Relaxed structures from a DFT study of these cases:
- the Σ7 (321)[-111] symmetric tilt grain boundary in bcc Mo; pulled along its normal at 0 K with the lateral lattice held, 30-site bicrystal 2.7 Å across at its narrowest with boundaries 13 Å apart
- a perfect crystal of bcc Mo; pulled normal to (321) at 0 K with the lateral lattice held and no shear, in its smallest cell

They can include metastable forms, forms that only their symmetry keeps from distorting, and reference structures, such as a clean host or a free molecule. Many lattices were held, and may come from another functional. Learned potentials proposed many of the starting structures, and made any amorphous part.

A periodic cell (30 Mo atoms), relaxed in r2SCAN with the lattice held, which leaves a tensile stress of 0.2 GPa along z:
30
Lattice="2.7325 0 0 -0.9108 6.816 0 0 0 25.7818" pbc="T T T"
Mo 1.846 1.098 0.569
Mo 0.868 3.63 0.905
Mo -0.006 5.943 2.054
Mo -0.01 1.64 2.916
Mo 1.827 4.023 3.645
Mo 0.893 6.467 4.553
Mo 0.899 2.096 5.392
Mo -0.003 4.52 6.209
Mo -0.006 0.149 7.071
Mo 1.815 2.584 7.936
Mo 0.912 5.002 8.731
Mo 0.916 0.652 9.59
Mo 0.006 3.046 10.537
Mo 1.792 5.447 11.136
Mo 1.86 1.102 12.137
Mo -0.026 5.722 13.461
Mo 0.951 3.189 13.795
Mo 1.826 0.875 14.945
Mo 1.829 5.178 15.807
Mo -0.008 2.794 16.536
Mo 0.926 0.351 17.444
Mo 0.92 4.721 18.283
Mo 1.822 2.297 19.1
Mo 1.825 6.668 19.962
Mo 0.004 4.233 20.827
Mo 0.907 1.814 21.622
Mo 0.903 6.164 22.481
Mo 1.813 3.771 23.429
Mo 0.027 1.37 24.027
Mo -0.042 5.716 25.029

A periodic cell (30 Mo atoms), relaxed in r2SCAN with the lattice held, which leaves a tensile stress of 9.9 GPa along z:
30
Lattice="2.7325 0 0 -0.9108 6.816 0 0 0 26.5553" pbc="T T T"
Mo 1.821 1.134 0.561
Mo 0.871 3.676 1.037
Mo 0 6.003 2.124
Mo -0.012 1.682 2.997
Mo 1.835 4.078 3.78
Mo 0.909 6.525 4.691
Mo 0.916 2.15 5.551
Mo 0.02 4.58 6.397
Mo 0.018 0.209 7.274
Mo 1.844 2.644 8.158
Mo 0.95 5.065 8.976
Mo 0.946 0.714 9.863
Mo 0.06 3.094 10.82
Mo 1.832 5.521 11.439
Mo 1.914 1.144 12.508
Mo -0.003 5.676 13.839
Mo 0.946 3.134 14.315
Mo 1.817 0.807 15.401
Mo 1.829 5.128 16.275
Mo -0.018 2.731 17.058
Mo 0.907 0.284 17.968
Mo 0.901 4.659 18.828
Mo 1.797 2.229 19.674
Mo 1.799 6.601 20.551
Mo -0.026 4.166 21.436
Mo 0.868 1.744 22.254
Mo 0.872 6.096 23.141
Mo 1.757 3.716 24.098
Mo -0.014 1.29 24.717
Mo -0.096 5.666 25.786

A periodic cell (30 Mo atoms), relaxed in r2SCAN with the lattice held, which leaves a tensile stress of 17.7 GPa along z:
30
Lattice="2.7325 0 0 -0.9108 6.816 0 0 0 27.3287" pbc="T T T"
Mo 1.793 1.117 0.572
Mo 0.874 3.682 1.136
Mo 0 6.02 2.199
Mo -0.008 1.688 3.09
Mo 1.842 4.094 3.913
Mo 0.927 6.544 4.834
Mo 0.936 2.167 5.711
Mo 0.043 4.6 6.584
Mo 0.043 0.228 7.477
Mo 1.876 2.666 8.373
Mo 0.985 5.093 9.223
Mo 0.978 0.735 10.136
Mo 0.111 3.119 11.079
Mo 1.877 5.562 11.76
Mo 1.957 1.193 12.868
Mo 0.026 5.707 14.236
Mo 0.945 3.142 14.801
Mo 1.82 0.803 15.864
Mo 1.827 5.135 16.755
Mo -0.023 2.729 17.577
Mo 0.892 0.279 18.498
Mo 0.883 4.656 19.376
Mo 1.776 2.223 20.248
Mo 1.776 6.595 21.141
Mo -0.057 4.157 22.038
Mo 0.834 1.73 22.887
Mo 0.841 6.088 23.8
Mo 1.709 3.704 24.743
Mo -0.058 1.261 25.424
Mo -0.138 5.631 26.532

A periodic cell (30 Mo atoms), relaxed in r2SCAN with the lattice held, which leaves a tensile stress of 23.6 GPa along z:
30
Lattice="2.7325 0 0 -0.9108 6.816 0 0 0 28.1022" pbc="T T T"
Mo 1.753 1.06 0.582
Mo 0.875 3.648 1.258
Mo -0.006 6.017 2.284
Mo 0.001 1.673 3.192
Mo 1.846 4.087 4.052
Mo 0.943 6.541 4.982
Mo 0.956 2.166 5.873
Mo 0.065 4.601 6.773
Mo 0.066 0.233 7.679
Mo 1.909 2.672 8.584
Mo 1.015 5.105 9.461
Mo 1.007 0.738 10.402
Mo 0.156 3.136 11.315
Mo 1.922 5.596 12.077
Mo 1.996 1.234 13.219
Mo 0.072 5.767 14.634
Mo 0.949 3.179 15.309
Mo 1.83 0.81 16.335
Mo 1.824 5.154 17.243
Mo -0.021 2.74 18.103
Mo 0.882 0.287 19.033
Mo 0.869 4.661 19.924
Mo 1.761 2.227 20.824
Mo 1.759 6.595 21.73
Mo -0.084 4.156 22.634
Mo 0.81 1.723 23.512
Mo 0.818 6.09 24.453
Mo 1.669 3.692 25.366
Mo -0.097 1.232 26.128
Mo -0.171 5.594 27.27

A periodic cell (30 Mo atoms), relaxed in r2SCAN with the lattice held, which leaves a tensile stress of 24.7 GPa along z:
30
Lattice="2.7325 0 0 -0.9108 6.816 0 0 0 28.2955" pbc="T T T"
Mo 1.739 1.038 0.577
Mo 0.872 3.631 1.288
Mo -0.011 6.011 2.299
Mo 0 1.663 3.21
Mo 1.841 4.079 4.08
Mo 0.942 6.532 5.011
Mo 0.956 2.159 5.905
Mo 0.065 4.595 6.811
Mo 0.067 0.227 7.72
Mo 1.913 2.666 8.626
Mo 1.017 5.1 9.51
Mo 1.009 0.731 10.457
Mo 0.161 3.135 11.358
Mo 1.929 5.599 12.146
Mo 2 1.237 13.293
Mo 0.09 5.794 14.725
Mo 0.956 3.202 15.437
Mo 1.839 0.821 16.447
Mo 1.827 5.168 17.358
Mo -0.013 2.752 18.228
Mo 0.885 0.299 19.159
Mo 0.871 4.672 20.052
Mo 1.762 2.236 20.96
Mo 1.76 6.604 21.868
Mo -0.085 4.165 22.773
Mo 0.811 1.731 23.658
Mo 0.819 6.1 24.606
Mo 1.666 3.696 25.506
Mo -0.102 1.232 26.295
Mo -0.172 5.595 27.442

A periodic cell (30 Mo atoms), relaxed in PBEsol with the lattice held, which leaves a tensile stress of 0.7 GPa along z:
30
Lattice="2.7123 0 0 -0.9041 6.7656 0 0 0 25.5913" pbc="T T T"
Mo 1.835 1.06 0.571
Mo 0.853 3.581 0.841
Mo -0.023 5.863 2.031
Mo -0.007 1.597 2.891
Mo 1.804 3.961 3.602
Mo 0.882 6.382 4.513
Mo 0.89 2.046 5.343
Mo -0.007 4.451 6.157
Mo -0.008 0.113 7.013
Mo 1.802 2.531 7.869
Mo 0.901 4.931 8.665
Mo 0.909 0.612 9.514
Mo 0.008 2.995 10.452
Mo 1.774 5.371 11.062
Mo 1.849 1.078 12.034
Mo -0.033 5.705 13.368
Mo 0.948 3.183 13.632
Mo 1.825 0.901 14.826
Mo 1.809 5.165 15.686
Mo -0.004 2.801 16.397
Mo 0.92 0.38 17.308
Mo 0.911 4.715 18.139
Mo 1.808 2.31 18.952
Mo 1.81 6.648 19.808
Mo 0.001 4.23 20.664
Mo 0.902 1.83 21.46
Mo 0.895 6.147 22.309
Mo 1.794 3.765 23.248
Mo 0.029 1.388 23.855
Mo -0.046 5.683 24.83

A periodic cell (30 Mo atoms), relaxed in PBEsol with the lattice held, which leaves a tensile stress of 10.3 GPa along z:
30
Lattice="2.7123 0 0 -0.9041 6.7656 0 0 0 26.359" pbc="T T T"
Mo 1.804 1.138 0.546
Mo 0.858 3.657 1.015
Mo -0.018 5.967 2.098
Mo -0.02 1.675 2.964
Mo 1.805 4.055 3.739
Mo 0.891 6.481 4.647
Mo 0.898 2.141 5.5
Mo 0.006 4.552 6.341
Mo 0.005 0.214 7.213
Mo 1.819 2.631 8.091
Mo 0.927 5.034 8.903
Mo 0.924 0.718 9.786
Mo 0.05 3.076 10.742
Mo 1.798 5.484 11.344
Mo 1.885 1.133 12.411
Mo -0.018 5.627 13.726
Mo 0.928 3.107 14.195
Mo 1.803 0.798 15.277
Mo 1.805 5.089 16.143
Mo -0.019 2.709 16.919
Mo 0.895 0.283 17.826
Mo 0.889 4.623 18.679
Mo 1.779 2.212 19.52
Mo 1.781 6.55 20.392
Mo -0.033 4.133 21.271
Mo 0.86 1.731 22.082
Mo 0.863 6.046 22.964
Mo 1.737 3.688 23.921
Mo -0.012 1.28 24.523
Mo -0.099 5.631 25.591

A periodic cell (30 Mo atoms), relaxed in PBEsol with the lattice held, which leaves a tensile stress of 18.3 GPa along z:
30
Lattice="2.7123 0 0 -0.9041 6.7656 0 0 0 27.1268" pbc="T T T"
Mo 1.778 1.118 0.56
Mo 0.863 3.658 1.118
Mo -0.017 5.976 2.175
Mo -0.018 1.674 3.057
Mo 1.811 4.062 3.872
Mo 0.906 6.49 4.79
Mo 0.914 2.149 5.662
Mo 0.027 4.564 6.53
Mo 0.027 0.226 7.418
Mo 1.847 2.645 8.311
Mo 0.959 5.053 9.152
Mo 0.95 0.731 10.06
Mo 0.092 3.091 11.002
Mo 1.838 5.514 11.666
Mo 1.921 1.169 12.771
Mo 0.006 5.645 14.124
Mo 0.923 3.104 14.681
Mo 1.803 0.787 15.738
Mo 1.803 5.088 16.62
Mo -0.026 2.7 17.436
Mo 0.88 0.272 18.353
Mo 0.871 4.613 19.226
Mo 1.758 2.199 20.093
Mo 1.757 6.537 20.981
Mo -0.062 4.118 21.874
Mo 0.826 1.71 22.716
Mo 0.834 6.032 23.623
Mo 1.692 3.671 24.566
Mo -0.053 1.249 25.229
Mo -0.136 5.594 26.334

A periodic cell (30 Mo atoms), relaxed in PBEsol with the lattice held, which leaves a tensile stress of 24.3 GPa along z:
30
Lattice="2.7123 0 0 -0.9041 6.7656 0 0 0 27.8945" pbc="T T T"
Mo 1.739 1.076 0.566
Mo 0.859 3.639 1.236
Mo -0.027 5.981 2.251
Mo -0.019 1.665 3.151
Mo 1.807 4.061 4.003
Mo 0.912 6.491 4.93
Mo 0.923 2.152 5.818
Mo 0.039 4.568 6.712
Mo 0.04 0.232 7.614
Mo 1.868 2.652 8.517
Mo 0.978 5.066 9.386
Mo 0.968 0.735 10.32
Mo 0.123 3.107 11.235
Mo 1.869 5.545 11.976
Mo 1.948 1.201 13.117
Mo 0.042 5.681 14.514
Mo 0.923 3.118 15.184
Mo 1.809 0.776 16.199
Mo 1.8 5.091 17.099
Mo -0.026 2.695 17.951
Mo 0.869 0.265 18.878
Mo 0.857 4.604 19.766
Mo 1.742 2.188 20.659
Mo 1.74 6.525 21.561
Mo -0.087 4.105 22.465
Mo 0.803 1.691 23.333
Mo 0.813 6.021 24.267
Mo 1.659 3.651 25.183
Mo -0.088 1.212 25.924
Mo -0.167 5.556 27.064

A periodic cell (30 Mo atoms), relaxed in PBEsol with the lattice held, which leaves a tensile stress of 22.1 GPa along z:
30
Lattice="2.7123 0 0 -0.9041 6.7656 0 0 0 28.6623" pbc="T T T"
Mo 1.716 0.795 0.655
Mo 0.834 3.2 1.697
Mo -0.074 5.686 2.412
Mo -0.018 1.305 3.343
Mo 1.738 3.734 4.233
Mo 0.865 6.135 5.114
Mo 0.878 1.813 5.999
Mo -0.006 4.227 6.908
Mo 1.803 6.655 7.791
Mo 1.84 2.299 8.672
Mo 0.915 4.729 9.572
Mo 0.93 0.362 10.473
Mo 0.069 2.801 11.295
Mo 1.812 5.247 12.265
Mo 1.903 0.862 13.07
Mo 0.071 5.969 14.988
Mo 0.954 3.565 16.036
Mo 1.862 1.075 16.748
Mo 1.805 5.457 17.679
Mo 0.05 3.027 18.57
Mo 0.923 0.627 19.45
Mo 0.909 4.948 20.336
Mo 1.794 2.533 21.245
Mo 2.696 0.106 22.128
Mo -0.053 4.461 23.01
Mo 0.872 2.031 23.909
Mo 0.857 6.397 24.811
Mo 1.718 3.959 25.633
Mo -0.025 1.513 26.602
Mo -0.116 5.894 27.408

A periodic cell (30 Mo atoms), relaxed in PBEsol with the lattice held, which leaves a tensile stress of 26.3 GPa along z:
30
Lattice="2.7123 0 0 -0.9041 6.7656 0 0 0 28.2784" pbc="T T T"
Mo 1.705 1.016 0.576
Mo 0.847 3.581 1.335
Mo -0.045 5.952 2.3
Mo -0.025 1.625 3.209
Mo 1.788 4.027 4.078
Mo 0.9 6.454 5.006
Mo 0.914 2.119 5.898
Mo 0.031 4.537 6.805
Mo 0.032 0.202 7.713
Mo 1.866 2.621 8.617
Mo 0.969 5.039 9.498
Mo 0.96 0.7 10.445
Mo 0.118 3.086 11.328
Mo 1.871 5.529 12.132
Mo 1.942 1.187 13.265
Mo 0.071 5.745 14.715
Mo 0.929 3.18 15.476
Mo 1.82 0.809 16.44
Mo 1.799 5.134 17.349
Mo -0.013 2.733 18.219
Mo 0.874 0.306 19.147
Mo 0.86 4.641 20.04
Mo 1.743 2.222 20.946
Mo 1.741 6.557 21.853
Mo -0.093 4.138 22.758
Mo 0.803 1.72 23.639
Mo 0.813 6.059 24.585
Mo 1.656 3.673 25.469
Mo -0.097 1.229 26.272
Mo -0.169 5.571 27.405

A periodic cell (30 Mo atoms), relaxed in PBEsol with the lattice held, which leaves a tensile stress of 23.6 GPa along z:
30
Lattice="2.7123 0 0 -0.9041 6.7656 0 0 0 28.4703" pbc="T T T"
Mo 1.695 0.86 0.615
Mo 0.823 3.303 1.587
Mo -0.08 5.761 2.353
Mo -0.031 1.397 3.288
Mo 1.737 3.819 4.167
Mo 0.863 6.225 5.063
Mo 0.876 1.903 5.951
Mo -0.006 4.319 6.861
Mo 1.802 6.747 7.752
Mo 1.837 2.393 8.64
Mo 0.921 4.82 9.533
Mo 0.926 0.461 10.456
Mo 0.07 2.882 11.287
Mo 1.825 5.327 12.21
Mo 1.898 0.977 13.115
Mo 0.078 5.887 14.851
Mo 0.95 3.443 15.824
Mo 1.853 0.985 16.588
Mo 1.804 5.349 17.523
Mo 0.037 2.927 18.402
Mo 0.911 0.521 19.299
Mo 0.898 4.843 20.186
Mo 1.78 2.428 21.097
Mo 2.684 -0.001 21.988
Mo -0.062 4.354 22.876
Mo 0.854 1.927 23.768
Mo 0.848 6.286 24.691
Mo 1.705 3.865 25.523
Mo -0.051 1.421 26.446
Mo -0.124 5.771 27.349

A periodic cell (30 Mo atoms), relaxed in RPBE with the lattice held, which leaves a tensile stress of 0.1 GPa along z:
30
Lattice="2.7516 0 0 -0.9172 6.8636 0 0 0 25.962" pbc="T T T"
Mo 1.858 1.097 0.57
Mo 0.869 3.655 0.904
Mo -0.016 5.981 2.067
Mo -0.012 1.648 2.933
Mo 1.831 4.048 3.666
Mo 0.894 6.508 4.581
Mo 0.901 2.107 5.426
Mo -0.008 4.548 6.247
Mo -0.011 0.148 7.116
Mo 1.825 2.599 7.987
Mo 0.912 5.034 8.785
Mo 0.917 0.654 9.652
Mo 0.006 3.065 10.607
Mo 1.797 5.483 11.207
Mo 1.871 1.106 12.218
Mo -0.029 5.756 13.55
Mo 0.959 3.2 13.888
Mo 1.844 0.872 15.048
Mo 1.84 5.206 15.915
Mo -0.003 2.806 16.647
Mo 0.934 0.347 17.563
Mo 0.927 4.747 18.407
Mo 1.836 2.307 19.229
Mo 1.839 6.708 20.098
Mo 0.003 4.257 20.969
Mo 0.916 1.822 21.767
Mo 0.911 6.202 22.634
Mo 1.822 3.792 23.588
Mo 0.031 1.374 24.189
Mo -0.042 5.75 25.198

A periodic cell (30 Mo atoms), relaxed in RPBE with the lattice held, which leaves a tensile stress of 8.9 GPa along z:
30
Lattice="2.7516 0 0 -0.9172 6.8636 0 0 0 26.7409" pbc="T T T"
Mo 1.835 1.142 0.56
Mo 0.876 3.706 1.042
Mo -0.008 6.048 2.135
Mo -0.015 1.694 3.013
Mo 1.839 4.108 3.801
Mo 0.91 6.571 4.719
Mo 0.917 2.167 5.585
Mo 0.014 4.613 6.436
Mo 0.012 0.212 7.321
Mo 1.852 2.664 8.211
Mo 0.948 5.103 9.031
Mo 0.943 0.722 9.929
Mo 0.056 3.117 10.893
Mo 1.833 5.562 11.51
Mo 1.917 1.148 12.591
Mo -0.008 5.71 13.93
Mo 0.95 3.146 14.413
Mo 1.834 0.804 15.505
Mo 1.841 5.158 16.384
Mo -0.012 2.745 17.171
Mo 0.916 0.281 18.089
Mo 0.909 4.685 18.955
Mo 1.813 2.239 19.806
Mo 1.815 6.64 20.691
Mo -0.025 4.188 21.581
Mo 0.879 1.749 22.402
Mo 0.883 6.13 23.299
Mo 1.771 3.735 24.263
Mo -0.007 1.29 24.881
Mo -0.09 5.703 25.962

A periodic cell (30 Mo atoms), relaxed in RPBE with the lattice held, which leaves a tensile stress of 16.1 GPa along z:
30
Lattice="2.7516 0 0 -0.9172 6.8636 0 0 0 27.5198" pbc="T T T"
Mo 1.812 1.114 0.568
Mo 0.887 3.699 1.14
Mo -0.002 6.051 2.206
Mo -0.007 1.686 3.103
Mo 1.849 4.107 3.93
Mo 0.93 6.573 4.858
Mo 0.938 2.168 5.743
Mo 0.038 4.617 6.621
Mo 0.037 0.216 7.522
Mo 1.884 2.67 8.426
Mo 0.982 5.113 9.278
Mo 0.972 0.726 10.201
Mo 0.101 3.125 11.148
Mo 1.874 5.584 11.831
Mo 1.954 1.179 12.948
Mo 0.018 5.727 14.328
Mo 0.944 3.141 14.9
Mo 1.833 0.79 15.967
Mo 1.838 5.155 16.863
Mo -0.019 2.734 17.69
Mo 0.901 0.268 18.618
Mo 0.892 4.674 19.502
Mo 1.793 2.224 20.381
Mo 1.794 6.626 21.282
Mo -0.053 4.171 22.185
Mo 0.849 1.728 23.037
Mo 0.859 6.116 23.96
Mo 1.73 3.717 24.907
Mo -0.044 1.257 25.591
Mo -0.124 5.663 26.708

A periodic cell (30 Mo atoms), relaxed in RPBE with the lattice held, which leaves a tensile stress of 21.3 GPa along z:
30
Lattice="2.7516 0 0 -0.9172 6.8636 0 0 0 28.2986" pbc="T T T"
Mo 1.767 1.063 0.582
Mo 0.88 3.67 1.276
Mo -0.017 6.053 2.293
Mo -0.009 1.673 3.207
Mo 1.84 4.103 4.072
Mo 0.933 6.57 5.009
Mo 0.945 2.167 5.907
Mo 0.047 4.619 6.813
Mo 0.048 0.22 7.728
Mo 1.905 2.675 8.639
Mo 1 5.125 9.52
Mo 0.988 0.727 10.471
Mo 0.132 3.139 11.386
Mo 1.907 5.615 12.151
Mo 1.981 1.209 13.302
Mo 0.06 5.778 14.731
Mo 0.947 3.172 15.426
Mo 1.844 0.789 16.443
Mo 1.836 5.168 17.357
Mo -0.014 2.738 18.222
Mo 0.894 0.271 19.158
Mo 0.881 4.674 20.057
Mo 1.779 2.222 20.962
Mo 1.778 6.622 21.877
Mo -0.078 4.167 22.789
Mo 0.826 1.718 23.67
Mo 0.838 6.115 24.62
Mo 1.695 3.703 25.535
Mo -0.08 1.227 26.3
Mo -0.155 5.632 27.451

A periodic cell (30 Mo atoms), relaxed in RPBE with the lattice held, which leaves a tensile stress of 17.3 GPa along z:
30
Lattice="2.7516 0 0 -0.9172 6.8636 0 0 0 29.0775" pbc="T T T"
Mo 1.765 0.741 0.713
Mo 0.873 3.169 1.797
Mo -0.053 5.713 2.493
Mo 0.007 1.255 3.424
Mo 1.774 3.72 4.327
Mo 0.89 6.151 5.208
Mo 0.903 1.768 6.098
Mo 0.003 4.214 7.015
Mo 1.84 6.677 7.9
Mo 1.878 2.258 8.787
Mo 0.933 4.722 9.695
Mo 0.948 0.288 10.59
Mo 0.074 2.768 11.416
Mo 1.83 5.255 12.399
Mo 1.931 0.764 13.182
Mo 0.055 6.117 15.258
Mo 0.948 3.688 16.347
Mo 1.874 1.142 17.039
Mo 1.814 5.6 17.971
Mo 0.048 3.135 18.876
Mo 0.932 0.703 19.755
Mo 0.919 5.085 20.645
Mo 1.818 2.639 21.562
Mo -0.018 0.175 22.448
Mo -0.057 4.594 23.335
Mo 0.888 2.129 24.242
Mo 0.872 6.563 25.137
Mo 1.747 4.082 25.963
Mo -0.01 1.596 26.948
Mo -0.11 6.081 27.728

A periodic cell (30 Mo atoms), relaxed in RPBE with the lattice held, which leaves a tensile stress of 19.8 GPa along z:
30
Lattice="2.7516 0 0 -0.9172 6.8636 0 0 0 28.688" pbc="T T T"
Mo 1.744 0.881 0.622
Mo 0.86 3.362 1.59
Mo -0.054 5.857 2.367
Mo -0.006 1.432 3.31
Mo 1.783 3.886 4.194
Mo 0.897 6.324 5.102
Mo 0.909 1.941 5.994
Mo 0.015 4.389 6.915
Mo -0.905 6.853 7.815
Mo 1.882 2.434 8.711
Mo 0.951 4.897 9.61
Mo 0.956 0.472 10.543
Mo 0.086 2.928 11.382
Mo 1.865 5.408 12.308
Mo 1.936 0.991 13.223
Mo 0.091 5.968 14.968
Mo 0.974 3.489 15.945
Mo 1.889 0.991 16.716
Mo 1.841 5.418 17.66
Mo 0.053 2.963 18.544
Mo 0.938 0.524 19.451
Mo 0.926 4.907 20.345
Mo 1.82 2.458 21.265
Mo 1.822 6.857 22.165
Mo -0.047 4.413 23.061
Mo 0.882 1.95 23.96
Mo 0.878 6.373 24.894
Mo 1.748 3.918 25.733
Mo -0.032 1.438 26.657
Mo -0.1 5.85 27.577

A periodic cell (30 Mo atoms), relaxed in RPBE with the lattice held, which leaves a tensile stress of 22.1 GPa along z:
30
Lattice="2.7516 0 0 -0.9172 6.8636 0 0 0 28.4933" pbc="T T T"
Mo 1.747 1.02 0.59
Mo 0.874 3.624 1.335
Mo -0.027 6.026 2.321
Mo -0.012 1.639 3.239
Mo 1.828 4.072 4.113
Mo 0.925 6.536 5.05
Mo 0.938 2.137 5.949
Mo 0.042 4.588 6.863
Mo 0.042 0.191 7.779
Mo 1.902 2.644 8.69
Mo 0.992 5.095 9.578
Mo 0.982 0.693 10.535
Mo 0.126 3.115 11.427
Mo 1.905 5.592 12.232
Mo 1.974 1.19 13.373
Mo 0.077 5.818 14.836
Mo 0.95 3.215 15.587
Mo 1.851 0.812 16.569
Mo 1.835 5.199 17.488
Mo -0.004 2.765 18.362
Mo 0.898 0.301 19.299
Mo 0.885 4.7 20.197
Mo 1.782 2.248 21.112
Mo 1.782 6.646 22.028
Mo -0.079 4.192 22.939
Mo 0.831 1.74 23.826
Mo 0.842 6.143 24.784
Mo 1.697 3.721 25.677
Mo -0.082 1.243 26.48
Mo -0.151 5.645 27.623

A periodic cell (1 Mo atom), relaxed in r2SCAN with the lattice held, which leaves a tensile stress of 0.1 GPa along z:
1
Lattice="-0.9108 2.4343 0.8433 0.9108 0.4869 2.5298 2.7325 0 0" pbc="T T T"
Mo 0 0 0

A periodic cell (1 Mo atom), relaxed in r2SCAN with the lattice held, which leaves a tensile stress of 11.7 GPa along z:
1
Lattice="-0.9108 2.4343 0.8686 0.9108 0.4869 2.6057 2.7325 0 0" pbc="T T T"
Mo 0 0 0

A periodic cell (1 Mo atom), relaxed in r2SCAN with the lattice held, which leaves a tensile stress of 20.9 GPa along z:
1
Lattice="-0.9108 2.4343 0.8939 0.9108 0.4869 2.6816 2.7325 0 0" pbc="T T T"
Mo 0 0 0

A periodic cell (1 Mo atom), relaxed in r2SCAN with the lattice held, which leaves a tensile stress of 28.1 GPa along z:
1
Lattice="-0.9108 2.4343 0.9192 0.9108 0.4869 2.7575 2.7325 0 0" pbc="T T T"
Mo 0 0 0

A periodic cell (1 Mo atom), relaxed in r2SCAN with the lattice held, which leaves a tensile stress of 33.5 GPa along z:
1
Lattice="-0.9108 2.4343 0.9445 0.9108 0.4869 2.8334 2.7325 0 0" pbc="T T T"
Mo 0 0 0

A periodic cell (1 Mo atom), relaxed in r2SCAN with the lattice held, which leaves a tensile stress of 37.3 GPa along z:
1
Lattice="-0.9108 2.4343 0.9697 0.9108 0.4869 2.9092 2.7325 0 0" pbc="T T T"
Mo 0 0 0
